Relaxed structures from a DFT study of an O vacancy holding one H in amorphous InGaZnO4 of low density (4.75 g/cm³)

They can include metastable forms and reference structures, such as a clean host or a free molecule. Learned potentials proposed many of the starting structures, and made any amorphous part.

A periodic cell (Ga24HIn24O95Zn24, charge +1), relaxed in r2SCAN:
168
Lattice="13.9776 0 0 0 13.9776 0 0 0 13.9776" pbc="T T T"
O 2.112 1.408 0.137
O 9.958 2.853 0.074
Zn 3.941 0.623 0.247
In 0.572 4.352 0.182
O 13.197 10.307 0.16
O 10.529 12.524 0.233
O 13.254 0.279 0.342
O 12.808 3.032 0.372
O 2.367 5.709 0.412
O 10.742 5.4 0.873
Ga 8.887 5.456 0.902
O 8.769 7.327 0.91
In 8.21 9.343 0.952
O 7.563 11.392 1.051
Ga 10.633 7.629 1.235
In 11.596 10.97 1.26
In 5.209 7.369 1.369
O 10.149 9.519 1.394
O 3.347 8.277 1.505
O 6.272 9.122 1.522
In 0.793 12.153 1.54
Ga 12.858 1.598 1.647
Ga 2.034 6.929 1.71
Zn 10.902 3.626 1.841
O 4.684 0.696 1.937
O 0.311 7.647 1.878
O 4.309 11.393 1.919
O 5.77 3.597 2.023
O 1.406 10.254 2.006
Ga 6.061 10.914 2.106
Zn 1.829 1.376 2.192
O 0.473 4.834 2.161
Ga 3.155 9.957 2.312
O 12.852 12.367 2.301
O 2.027 13.482 2.419
O 2.886 2.982 2.513
O 8.673 4.795 2.622
O 11.451 2.006 2.743
Ga 4.634 2.355 2.783
O 0.152 1.917 2.879
O 11.207 7.162 2.925
Zn 3.835 13.19 2.901
In 13.127 6.091 3.139
O 5.65 6.354 3.094
Zn 0.246 9.239 3.243
O 12.209 9.907 3.207
Ga 1.876 4.265 3.333
Zn 6.86 4.605 3.272
O 2.547 6.118 3.288
O 11.791 4.55 3.646
Ga 12.795 11.551 3.943
O 6.147 10.838 3.963
O 3.347 9.717 4.11
Ga 4.154 5.965 4.217
In 9.915 5.317 4.286
In 12.895 2.803 4.446
O 4.982 2.096 4.532
O 13.549 7.627 4.622
In 11.561 8.425 4.563
O 0.33 10.821 4.617
O 0.652 4.096 4.709
H 8.41 6.698 4.699
O 4.034 13.097 4.817
Zn 6.545 7.061 4.949
O 11.507 12.373 4.885
O 3.435 4.457 4.991
O 6.437 4.972 5.156
In 4.34 11.167 5.172
Ga 7.222 10.468 5.397
O 9.073 3.842 5.535
O 4.664 7.144 5.493
Zn 3.339 8.423 5.542
O 8.39 11.877 5.48
Zn 11.877 0.004 5.643
Zn 4.764 0.619 5.736
Zn 5.055 3.599 5.672
O 10.87 6.65 5.721
O 7.4 8.718 5.723
O 13.204 1.237 5.847
Zn 10.198 11.406 5.83
O 10.408 9.46 5.949
Zn 1.813 4.511 6.119
O 6.672 0.554 6.204
O 11.787 3.404 6.395
Zn 0.447 10.416 6.396
In 9.124 7.798 6.482
Zn 9.968 2.547 6.586
O 1.736 8.609 6.573
Ga 7.42 12.959 6.633
In 0.032 7.48 6.736
Zn 11.915 5.247 6.8
O 6.174 11.497 6.759
In 7.592 4.456 6.87
O 4.024 9.868 6.859
O 10.632 0.73 7.087
O 0.048 5.49 7.085
O 13.074 9.221 7.361
O 5.788 3.509 7.539
O 4.383 1.293 7.633
O 8.413 6.173 7.634
O 10.53 11.758 7.713
In 12.495 1.86 7.812
O 2.495 4.464 7.893
O 1.415 11.078 7.895
In 6.723 1.52 8.065
Ga 2.575 9.559 8.055
Zn 5.029 10.983 8.139
O 8.456 2.829 8.167
Zn 3.892 3.225 8.235
In 11.162 9.783 8.177
O 8.094 13.57 8.226
Ga 9.916 13.408 8.3
O 11.551 6.027 8.525
O 9.774 8.265 8.506
Ga 0.8 4.556 8.592
O 0.205 2.813 8.667
O 13.335 0.168 8.923
Ga 9.773 6.41 8.893
O 11.197 2.877 9.275
Zn 0.063 9.929 9.346
O 2.623 13.659 9.322
Ga 4.086 0.777 9.396
O 1.576 8.698 9.363
O 3.664 10.778 9.366
Ga 2.184 11.92 9.408
In 1.062 1.16 9.628
Ga 9.422 3.285 9.712
O 12.288 10.563 9.729
O 5.864 0.821 9.909
O 3.09 2.278 9.931
O -0.001 5.375 9.992
O 10.522 13.524 10.005
In 11.993 4.656 10.052
O 9.608 5.083 10.148
In 12.458 12.64 10.051
O 0.744 11.591 10.464
Zn 1.975 8.142 11.121
O 8.819 2.381 11.217
Zn 9.616 0.518 11.393
Zn 0.961 5.578 11.606
O 2.725 6.489 11.569
O 1.126 1.038 11.65
In 6.377 0.787 11.947
In 2.83 2.383 12.121
O 11.719 4.276 12.051
O 12.68 12.498 12.107
O 0.85 9.066 12.328
O 4.347 0.747 12.405
O 11.257 1.035 12.393
O 1.374 3.845 12.368
In 0.248 11.077 12.438
O 8.103 13.678 12.422
O 4.186 3.901 12.729
Ga 11.508 2.742 13.035
Ga 8.509 3.041 12.973
Ga 3.534 5.63 12.968
O 6.84 2.314 13.236
Zn 11.824 5.796 13.236
O 13.789 6.133 13.165
Ga 0.892 0.285 13.266
Ga 11.809 13.537 13.32
O 1.346 12.492 13.53
O 7.865 4.718 13.575
O 11.633 7.707 13.698
O 5.187 6.134 13.753
In 13.655 8.218 13.833
Zn 8.602 12.662 13.94
In 5.855 4.049 13.966

A periodic cell (Ga24HIn24O95Zn24, charge +1), relaxed in HSE06:
168
Lattice="13.9776 0 0 0 13.9776 0 0 0 13.9776" pbc="T T T"
O 2.123 1.387 0.143
O 9.945 2.853 0.07
O 13.165 10.266 0.119
In 0.547 4.388 0.167
O 10.539 12.52 0.228
O 13.25 0.308 0.341
Zn 3.941 0.606 0.259
O 12.809 3.047 0.339
O 2.342 5.74 0.4
O 10.73 5.402 0.856
Ga 8.883 5.468 0.906
O 8.768 7.335 0.897
In 8.211 9.343 0.94
O 7.562 11.378 1.053
Ga 10.633 7.637 1.193
In 11.606 10.959 1.231
O 10.149 9.523 1.335
In 5.203 7.379 1.37
O 3.353 8.287 1.542
O 6.281 9.115 1.503
Ga 12.859 1.642 1.63
In 0.823 12.186 1.583
Ga 2.025 6.952 1.703
Zn 10.844 3.626 1.849
O 0.304 7.659 1.839
O 4.695 0.712 1.947
O 4.325 11.393 1.926
O 5.776 3.612 2.021
O 1.41 10.281 2.017
O 0.44 4.84 2.148
Ga 6.069 10.898 2.11
Zn 1.833 1.387 2.2
Ga 3.155 9.976 2.326
O 12.867 12.341 2.275
O 2.895 2.987 2.53
O 2.05 13.498 2.459
O 8.688 4.793 2.624
O 11.459 2.025 2.737
Ga 4.647 2.369 2.791
O 0.15 1.947 2.861
O 11.242 7.189 2.872
Zn 3.866 13.203 2.922
In 13.102 6.102 3.11
O 5.623 6.368 3.097
Zn 0.214 9.259 3.213
O 12.186 9.915 3.188
Ga 1.844 4.261 3.305
Zn 6.864 4.634 3.27
O 2.517 6.109 3.269
O 11.783 4.564 3.66
Ga 12.763 11.555 3.928
O 6.152 10.803 3.968
O 3.346 9.764 4.123
Ga 4.119 5.981 4.192
In 9.911 5.293 4.324
In 12.898 2.809 4.442
O 5.021 2.12 4.536
In 11.555 8.415 4.526
O 13.541 7.629 4.593
O 0.277 10.825 4.632
O 0.665 4.073 4.707
H 8.531 6.698 4.69
O 11.47 12.384 4.845
O 4.069 13.091 4.837
O 3.46 4.468 4.981
Zn 6.475 7.076 5.01
O 6.48 5.024 5.172
In 4.367 11.172 5.194
Ga 7.229 10.433 5.398
O 4.59 7.15 5.487
Zn 3.298 8.46 5.539
O 8.379 11.85 5.482
Zn 11.82 0.013 5.625
O 9.074 3.831 5.567
Zn 4.774 0.643 5.738
Zn 5.085 3.639 5.663
O 10.922 6.645 5.716
O 7.417 8.68 5.713
O 13.172 1.227 5.819
Zn 10.196 11.383 5.81
O 10.41 9.437 5.907
Zn 1.847 4.496 6.099
O 6.669 0.521 6.239
O 11.797 3.394 6.406
Zn 0.435 10.431 6.413
In 9.162 7.774 6.459
Zn 9.98 2.549 6.633
O 1.709 8.626 6.588
Ga 7.419 12.925 6.647
In 0.016 7.493 6.699
Zn 11.938 5.242 6.809
O 6.188 11.449 6.769
In 7.604 4.459 6.89
O 4.007 9.879 6.87
O 10.638 0.711 7.112
O 0.053 5.516 7.082
O 13.062 9.211 7.364
O 5.803 3.515 7.534
O 8.421 6.179 7.625
O 4.391 1.311 7.651
O 10.518 11.727 7.696
In 12.513 1.838 7.798
O 2.491 4.452 7.886
O 1.411 11.086 7.92
In 6.717 1.516 8.07
Ga 2.565 9.568 8.067
O 8.441 2.82 8.185
In 11.17 9.781 8.183
Zn 5.055 10.926 8.165
O 8.102 13.535 8.228
Zn 3.905 3.239 8.265
Ga 9.92 13.373 8.306
O 11.536 6.004 8.542
O 9.791 8.263 8.486
O 0.233 2.777 8.624
Ga 0.792 4.536 8.559
Ga 9.767 6.413 8.897
O 13.335 0.168 8.958
O 11.187 2.881 9.249
O 2.626 13.662 9.337
Ga 4.087 0.782 9.403
O 1.592 8.706 9.382
Zn 0.077 9.941 9.365
O 3.671 10.778 9.382
Ga 2.197 11.92 9.433
In 1.064 1.155 9.643
Ga 9.417 3.286 9.718
O 12.296 10.584 9.717
O 5.867 0.821 9.913
O 3.102 2.276 9.954
In 11.985 4.638 10.043
O 13.972 5.301 9.985
O 10.516 13.489 10.013
O 9.571 5.085 10.141
In 12.455 12.642 10.078
O 0.773 11.576 10.501
Zn 2.017 8.164 11.14
O 8.835 2.383 11.224
Zn 9.609 0.504 11.396
Zn 0.976 5.553 11.58
O 2.729 6.484 11.57
O 1.137 1.046 11.66
In 6.373 0.785 11.951
O 11.681 4.261 12.027
In 2.841 2.379 12.137
O 12.708 12.511 12.12
O 4.36 0.744 12.418
O 11.242 1.027 12.407
O 1.407 3.849 12.401
O 0.88 9.071 12.352
O 8.082 13.672 12.426
In 0.266 11.075 12.467
O 4.189 3.9 12.749
Ga 11.49 2.74 13.03
Ga 8.502 3.053 12.967
Ga 3.524 5.623 12.974
O 13.767 6.125 13.123
O 6.833 2.331 13.209
Zn 11.794 5.787 13.203
Ga 0.887 0.29 13.272
Ga 11.819 13.54 13.329
O 7.858 4.72 13.588
O 1.329 12.498 13.567
O 11.621 7.696 13.652
O 5.169 6.136 13.773
In 13.638 8.199 13.793
Zn 8.606 12.661 13.946
In 5.857 4.053 13.969
